Cubic Mg6SiCTe2 from first principles

Mg6SiCTe2 was modelled from Mg3CTe (Pm-3m; itself a randomly generated crystal) by replacing 50% of the C by Si in an ordered pattern.

Structure relaxed by r2SCAN in the program VASP. Also run on that structure: the hybrid HSE06@PBE (GPAW). Relaxed separately: PBEsol (GPAW).

Computing times, on virtual CPUs of a shared Intel Xeon server
Method | k-points | One run
r2SCAN (VASP) | 6×6×6 | not given
r2SCAN (GPAW) | 6×6×6 | 2.5 min on 8 CPUs
PBEsol (GPAW) | 6×6×6 | 2.7 min on 2 CPUs
revTPSS (VASP) | 6×6×6 | not given
HSE06@PBE (GPAW) | 3×3×3 | 2.3 min on 2 CPUs
One run is the wall time to compute the 10-atom cell from scratch, at fixed geometry with those k-points, plus any analysis of its bands, orbitals and charges, which differs between methods.

A machine-learned potential finds that this structure, once disturbed, distorts and gains at least 21 meV per atom. Spin-orbit coupling is left out of the properties listed below, though the crystal holds Te. The formation energy's elemental references include diamond-cubic C.

Property | Method and value
Band gap (eV) | r2SCAN gives 1.17, HSE06@PBE gives 1.33, PBEsol gives 0.70
Formation energy (eV/atom) | r2SCAN gives −0.344, PBEsol gives −0.258
Volume per atom (Å³) | r2SCAN gives 21.18, PBEsol gives 20.98
Bulk modulus (GPa) | PBEsol gives 57
Harmonic-mean electron mass (m_e) | r2SCAN gives 0.324, PBEsol gives 0.314
Harmonic-mean hole mass (m_e) | r2SCAN gives 0.29, PBEsol gives 0.23

In r2SCAN the gap is direct in this ordered cell; the conduction edge is mainly Mg s.

At 0 K, r2SCAN finds it unstable, with imaginary vibration at the zone centre (down to 97i cm⁻¹).

The crystal is cubic (Fm-3m). Its primitive cell in POSCAR format:
Mg6SiCTe2
1.0
4.7314 0 4.7314
0 4.7314 4.7314
0 -4.7314 4.7314
Si C Mg Te
1 1 6 2
Direct
0 0 0
0 0.5 0.5
0.5381 0.7309 0.7309
0.4619 0.2691 0.2691
0 0.2691 0.2691
0 0.7309 0.7309
0 0.2691 0.7309
0 0.7309 0.2691
0.5 0.25 0.75
0.5 0.75 0.25